Relaxed structures from a DFT study of a C dangling bond (backed by three Si) near the interface of SiO2 on 4H-SiC(11-20)

They can include metastable forms and reference structures, such as a clean host or a free molecule. Learned potentials proposed many of the starting structures, and made any amorphous part.

A periodic cell (C160H7O114Si212, charge -1), relaxed in HSE06:
493
Lattice="10.6618 10.0772 0 -10.6618 10.0772 0 0.455 0.5969 26.1351" pbc="T T T"
C -2.558 12.191 0.544
C 8.104 12.191 0.543
C -4.247 9.519 0.622
C 6.415 9.519 0.62
Si -7.862 10.227 0.635
Si 2.799 10.227 0.635
C -7.835 12.151 0.597
C 2.826 12.151 0.597
Si 4.572 5.186 0.739
C -6.112 7.074 0.668
C 4.55 7.074 0.668
Si -4.319 7.619 0.677
Si 6.343 7.619 0.677
Si -2.545 10.286 0.733
Si 8.117 10.286 0.731
Si 4.572 15.263 0.738
Si 1.024 2.634 0.78
C 0.935 4.53 0.794
C -4.325 4.595 0.838
Si -0.739 5.351 0.807
C -0.612 7.22 0.753
C -9.584 9.512 0.76
C 1.078 9.512 0.761
Si 1.024 12.711 0.78
Si -4.331 12.802 0.786
Si 6.331 12.802 0.785
C 0.935 14.607 0.794
C -4.326 14.672 0.839
Si -0.74 15.428 0.806
C -0.612 17.297 0.753
Si 1.175 7.669 0.905
Si 1.174 17.746 0.904
Si 0.127 0.169 2.234
Si -1.641 2.727 2.151
C -3.39 7.106 2.232
C 7.272 7.106 2.232
Si -1.614 7.77 2.246
C -6.988 9.614 2.204
C 3.674 9.614 2.203
C -1.647 9.656 2.241
C 9.015 9.656 2.24
Si -5.214 10.223 2.171
Si 0.126 10.246 2.235
Si 5.448 10.223 2.17
Si -6.965 12.742 2.197
Si 3.697 12.742 2.196
Si -1.642 12.804 2.152
Si -1.614 17.847 2.246
C 0.119 2.053 2.27
C 3.684 4.549 2.253
C -1.634 4.618 2.284
Si -3.411 5.223 2.326
Si 1.912 5.159 2.302
Si -6.942 7.71 2.259
Si 3.72 7.71 2.259
C -5.201 12.111 2.269
C 0.119 12.13 2.27
C 5.461 12.111 2.268
C 3.684 14.626 2.253
C -1.634 14.695 2.284
Si 1.912 15.236 2.302
Si -3.411 15.3 2.326
C 1.985 7.029 2.383
C 1.985 17.107 2.383
C -4.305 9.614 3.731
C 6.356 9.614 3.729
C -7.869 12.134 3.746
C 2.793 12.134 3.745
C -2.529 12.163 3.728
C 8.133 12.163 3.727
Si 1.012 2.677 3.803
C -4.313 4.57 3.823
C 1.017 4.559 3.827
Si -0.75 5.211 3.819
Si 4.579 5.197 3.792
C -6.048 7.097 3.781
C -0.744 7.113 3.79
C 4.614 7.097 3.78
Si -4.281 7.73 3.774
Si 1.037 7.718 3.833
Si 6.381 7.73 3.774
C -9.634 9.607 3.769
C 1.028 9.607 3.77
Si -7.862 10.242 3.756
Si 2.8 10.242 3.756
Si -2.535 10.271 3.769
Si 8.127 10.271 3.767
Si -4.312 12.757 3.793
Si 1.012 12.755 3.803
Si 6.35 12.757 3.791
C -4.313 14.647 3.824
C 1.017 14.636 3.827
Si -0.75 15.289 3.819
Si 4.578 15.274 3.792
C -0.744 17.19 3.79
Si 1.037 17.795 3.833
Si 0.133 0.166 5.314
C 0.127 2.057 5.329
Si -1.646 2.691 5.299
C -1.643 4.579 5.337
C 3.688 4.571 5.322
Si -3.418 5.206 5.345
Si 1.915 5.201 5.347
C -3.406 7.103 5.314
C 7.256 7.103 5.314
Si -6.961 7.722 5.314
Si -1.636 7.732 5.323
Si 3.701 7.722 5.314
C -6.973 9.611 5.295
C -1.648 9.623 5.303
C 3.689 9.611 5.294
C 9.014 9.624 5.3
Si -5.199 10.243 5.29
Si 0.133 10.244 5.314
Si 5.464 10.242 5.289
C -5.2 12.135 5.32
C 0.127 12.134 5.329
C 5.462 12.135 5.318
Si -6.978 12.758 5.299
Si -1.646 12.769 5.299
Si 3.684 12.759 5.298
C 3.688 14.649 5.322
C -1.643 14.656 5.337
Si -3.418 15.284 5.345
Si 1.914 15.279 5.347
Si -1.636 17.81 5.323
C 1.925 7.097 5.352
C 1.924 17.174 5.352
C -6.074 7.099 6.843
C 4.588 7.099 6.842
Si -4.301 7.726 6.847
Si 6.362 7.727 6.848
C -9.641 9.615 6.85
C -4.31 9.615 6.831
C 1.021 9.615 6.85
C 6.351 9.615 6.829
Si -7.864 10.243 6.841
Si -2.535 10.249 6.844
Si 2.798 10.243 6.839
Si 8.128 10.249 6.841
C -7.868 12.137 6.834
C -2.537 12.143 6.838
C 2.794 12.138 6.833
C 8.125 12.143 6.836
Si 1.016 2.684 6.869
C -4.308 4.575 6.869
C 1.023 4.573 6.874
Si -0.75 5.208 6.867
Si 4.58 5.205 6.86
C -0.745 7.105 6.854
Si 1.031 7.726 6.874
Si -4.314 12.763 6.86
Si 1.017 12.762 6.867
Si 6.349 12.762 6.859
C -4.308 14.652 6.869
C 1.023 14.65 6.874
Si -0.75 15.287 6.868
Si 4.58 15.282 6.859
C -0.745 17.182 6.854
Si 1.03 17.804 6.874
C 0.125 2.064 8.404
Si -1.65 2.688 8.387
C -1.64 4.578 8.39
C 3.69 4.573 8.39
Si -3.414 5.207 8.399
Si 1.916 5.205 8.408
C -3.409 7.103 8.378
C 1.922 7.101 8.398
C 7.253 7.103 8.379
Si -6.966 7.724 8.378
Si -1.635 7.728 8.388
Si 3.698 7.724 8.377
C -6.977 9.613 8.375
C -1.647 9.618 8.377
C 3.685 9.612 8.372
C 9.013 9.619 8.369
Si -5.203 10.245 8.378
Si 0.129 10.249 8.391
Si 5.461 10.245 8.378
C -5.204 12.139 8.392
C 0.125 12.142 8.404
C 5.457 12.14 8.39
Si -6.982 12.761 8.378
Si -1.649 12.768 8.387
Si 3.681 12.762 8.376
C -1.64 14.655 8.392
C 3.69 14.65 8.389
Si -3.414 15.287 8.4
Si 1.916 15.285 8.408
C 1.922 17.179 8.399
Si -1.635 17.809 8.392
Si 0.127 20.324 8.394
C -4.302 4.576 9.931
C 1.029 4.575 9.94
Si -0.745 5.207 9.923
Si 4.586 5.204 9.927
C -6.068 7.097 9.896
C -0.737 7.103 9.915
C 4.594 7.097 9.895
Si -4.295 7.727 9.913
Si 1.034 7.729 9.931
Si 6.37 7.73 9.917
C -9.649 9.622 9.928
C -4.314 9.617 9.912
C 1.013 9.621 9.926
C 6.345 9.618 9.909
Si -7.874 10.241 9.919
Si -2.539 10.248 9.915
Si 2.792 10.242 9.915
Si 8.125 10.246 9.916
C -7.876 12.134 9.9
C -2.544 12.141 9.919
C 2.785 12.135 9.898
C 8.117 12.143 9.916
Si -4.319 12.766 9.938
Si 6.345 12.762 9.937
C -4.301 14.653 9.932
C 1.029 14.654 9.941
Si -0.745 15.291 9.925
Si 4.585 15.281 9.927
C -0.739 17.183 9.918
Si 1.031 17.809 9.934
Si 1.009 2.685 9.955
Si 1.013 12.768 9.95
C -1.628 4.578 11.449
C -3.378 7.104 11.435
C 7.283 7.107 11.438
Si -6.959 7.715 11.426
Si 3.707 7.713 11.425
C -6.98 9.604 11.45
C -1.654 9.622 11.445
C 3.679 9.604 11.445
C 8.998 9.631 11.431
Si -5.221 10.252 11.449
Si -6.998 12.756 11.434
Si 3.669 12.757 11.43
C -1.629 14.654 11.448
C 0.108 2.079 11.507
Si -1.664 2.684 11.465
C 3.696 4.561 11.456
Si -3.403 5.205 11.463
Si 1.929 5.207 11.476
C 1.932 7.103 11.453
Si -1.609 7.734 11.454
Si 5.449 10.25 11.455
Si 0.121 10.259 11.469
C -5.219 12.144 11.475
C 5.442 12.144 11.472
C 0.11 12.158 11.506
Si -1.66 12.771 11.458
C 3.696 14.639 11.456
Si -3.403 15.29 11.463
Si 1.929 15.291 11.476
C 1.932 17.182 11.455
Si -1.606 17.826 11.468
Si 0.11 20.328 11.482
C -6.008 7.036 12.89
C 4.652 7.036 12.888
Si -4.277 7.74 12.945
C -7.932 12.112 12.907
C 2.733 12.111 12.903
C -4.284 4.57 13.012
C 1.081 4.62 13.043
Si -0.712 5.227 12.964
Si 4.601 5.162 12.998
C -0.704 7.113 12.991
Si 1.077 7.745 13.004
Si 6.39 7.749 12.952
C -4.355 9.631 12.976
C 1 9.622 12.999
C 6.303 9.632 12.979
Si -7.908 10.229 12.987
Si -2.578 10.229 12.977
Si 2.769 10.232 12.98
Si 8.106 10.209 13.036
C -2.578 12.125 12.986
C 8.08 12.125 12.982
Si -4.332 12.769 13.031
Si 6.336 12.758 13.029
C -4.283 14.65 13.011
C 1.082 14.696 13.041
Si 4.599 15.237 12.999
Si -0.71 15.319 12.961
C -0.706 17.183 12.998
Si 1.062 17.833 13.007
C 1.004 19.702 13.006
Si 1.004 2.713 13.067
Si 1.018 12.804 13.056
Si -1.7 2.713 14.442
Si -6.803 7.687 14.386
Si 3.867 7.686 14.388
C 8.97 9.564 14.444
Si -7.096 12.672 14.424
Si 3.571 12.673 14.423
Si -1.685 12.818 14.431
C -1.626 4.611 14.467
Si -3.372 5.301 14.486
C -3.397 7.164 14.49
C 2.08 7.211 14.521
C 7.257 7.167 14.493
Si -1.637 7.702 14.513
C -6.942 9.527 14.477
C 3.718 9.529 14.472
C -1.673 9.559 14.453
Si 0.035 10.222 14.499
Si 10.613 10.201 14.515
C -1.627 14.692 14.463
Si -3.372 15.395 14.486
C 2.081 17.288 14.52
Si -1.653 17.862 14.526
C 0.044 2.035 14.587
C 3.726 4.499 14.578
Si 1.994 5.329 14.585
Si -5.217 10.225 14.563
Si 5.457 10.223 14.57
C -5.306 12.122 14.555
C 0.06 12.12 14.584
C 5.355 12.122 14.554
C 3.722 14.578 14.579
Si 1.99 15.413 14.585
H -2.167 9.936 15.356
H -7.786 12.164 15.625
H 2.873 12.165 15.62
O -5.897 7.27 15.72
O 4.76 7.263 15.721
O -4.234 5.018 15.846
O 0.965 5.068 15.812
O -0.958 6.928 15.835
O -7.583 9.471 15.792
O -4.458 9.472 15.816
O 0.559 9.466 15.848
O 3.054 9.488 15.777
O 6.15 9.474 15.85
O -4.225 15.079 15.845
O 0.955 15.148 15.809
O -0.97 17.017 15.833
O 0.576 19.552 15.846
Si -0.643 5.318 15.896
Si 1.788 8.416 15.942
O -5.192 12.768 15.853
O 5.47 12.775 15.85
Si -0.652 15.421 15.889
Si 1.784 18.499 15.939
O 0.323 2.44 15.975
Si -4.366 7.828 15.955
Si 6.298 7.842 15.958
O -2.203 12.427 15.955
O 0.336 12.52 15.97
O 8.431 12.471 15.973
Si -5.668 14.359 15.971
Si 4.99 14.36 15.972
Si -0.983 2.826 16.927
Si -0.971 12.912 16.92
O -1.045 4.447 17.212
O -1.057 14.526 17.195
O 1.669 7.634 17.342
O 1.68 17.707 17.338
O 4.366 4.595 17.416
O -3.73 7.509 17.421
O 6.918 7.5 17.428
O 4.367 14.674 17.419
O -0.975 2.105 18.339
O -0.969 12.185 18.33
Si 1.722 7.803 18.939
Si -3.509 8.129 18.909
Si 7.151 8.133 18.906
Si 1.721 17.879 18.934
O -2.067 8.879 18.983
O 8.593 8.876 18.991
Si -6.114 14.355 18.976
Si 4.552 14.351 18.978
O -7.368 8.043 19.243
O 3.295 8.041 19.237
O -4.817 9.055 19.157
O 5.845 9.064 19.162
O 0.616 8.918 19.347
O -6.65 12.887 19.291
O 4.014 12.882 19.289
O 0.616 18.991 19.348
O -4.557 14.412 19.374
O 6.109 14.407 19.374
O -6.955 10.439 19.63
O 3.691 10.433 19.633
O 1.387 6.481 19.823
O 1.392 16.554 19.817
Si -1.342 2.131 19.901
O 3.723 5.314 19.872
Si -6.266 9.03 19.865
Si 4.396 9.03 19.864
Si -1.339 12.217 19.893
O 3.729 15.387 19.877
Si -0.835 9.225 19.996
Si -0.835 19.297 19.996
O -3.472 7.083 20.134
O 7.181 7.088 20.135
O -2.888 12.559 20.139
O 7.771 12.55 20.155
O 1.722 2.012 20.269
Si -7.353 11.831 20.254
Si 3.308 11.83 20.254
O 1.722 12.096 20.267
O -0.976 10.76 20.435
O 9.688 10.754 20.444
Si -3.785 13.789 20.65
O -0.491 3.212 20.743
O -0.489 13.296 20.736
Si 6.877 13.784 20.654
Si 2.456 5.716 20.779
Si 2.459 15.795 20.776
Si 0.992 2.997 21.317
O -2.928 4.882 21.335
Si 0.993 13.081 21.316
O -2.928 14.962 21.332
O 1.737 4.423 21.407
O -0.932 8.446 21.401
O -6.072 8.668 21.427
O 4.582 8.664 21.427
O 1.737 14.506 21.41
O -0.927 18.516 21.401
Si -3.489 6.368 21.581
Si -3.492 16.448 21.579
O -6.924 11.87 21.808
O 3.738 11.867 21.807
O -4.83 13.32 21.766
O 5.824 13.326 21.768
O 3.019 6.619 22.004
O 3.021 16.702 22.001
O -5.003 6.383 22.163
O 5.656 6.381 22.165
Si -6.259 7.381 22.385
Si 4.401 7.378 22.386
O -2.55 7.025 22.718
Si -5.648 12.295 22.68
Si 5.012 12.294 22.681
O -2.554 17.104 22.72
O 1.02 2.325 22.799
Si -1.671 8.371 22.825
O 1.017 12.405 22.797
Si -1.669 18.447 22.822
O -4.751 11.015 23.018
O 5.913 11.016 23.015
O -2.667 9.59 23.157
O 7.998 9.592 23.154
O -6.273 7.885 23.916
O 4.387 7.885 23.916
Si 7.202 10.747 23.949
O -0.533 8.285 23.98
Si -3.462 10.748 23.951
O -2.573 12.104 23.966
O 8.09 12.105 23.965
O -6.126 12.99 24.046
O 4.533 12.986 24.047
O -0.533 18.36 23.98
O -0.615 3.775 24.08
O -0.617 13.852 24.08
Si 0.865 3.141 24.182
Si 0.863 13.219 24.182
O 2.228 4.026 24.369
O 2.227 14.104 24.369
O -3.062 4.558 24.467
O -3.063 14.634 24.467
Si -2.009 3.305 24.78
Si -2.01 13.382 24.781
Si 3.644 3.665 25.141
Si 3.642 13.742 25.141
Si -6.705 8.343 25.391
Si 3.957 8.343 25.391
Si -0.361 8.976 25.423
O -4.177 10.473 25.407
O 6.486 10.472 25.404
Si -0.361 19.052 25.422
Si -2.89 5.787 25.536
O -3.212 7.406 25.488
O 7.449 7.405 25.487
O -6.792 9.98 25.499
O 3.87 9.98 25.499
O -1.514 10.107 25.55
O 9.149 10.107 25.548
Si -2.891 15.864 25.535
O 0.77 2.45 25.647
O 4.323 5.088 25.556
O 0.964 9.95 25.554
O 0.769 12.528 25.647
O 4.323 15.164 25.555
O 0.965 20.027 25.554
O -1.283 5.643 25.709
O 2.47 7.74 25.722
O -1.284 15.719 25.709
O 2.471 17.817 25.722
H -4.646 12.965 25.754
H 6.017 12.967 25.752
H 1.914 5.526 26.059
H 1.914 15.603 26.059
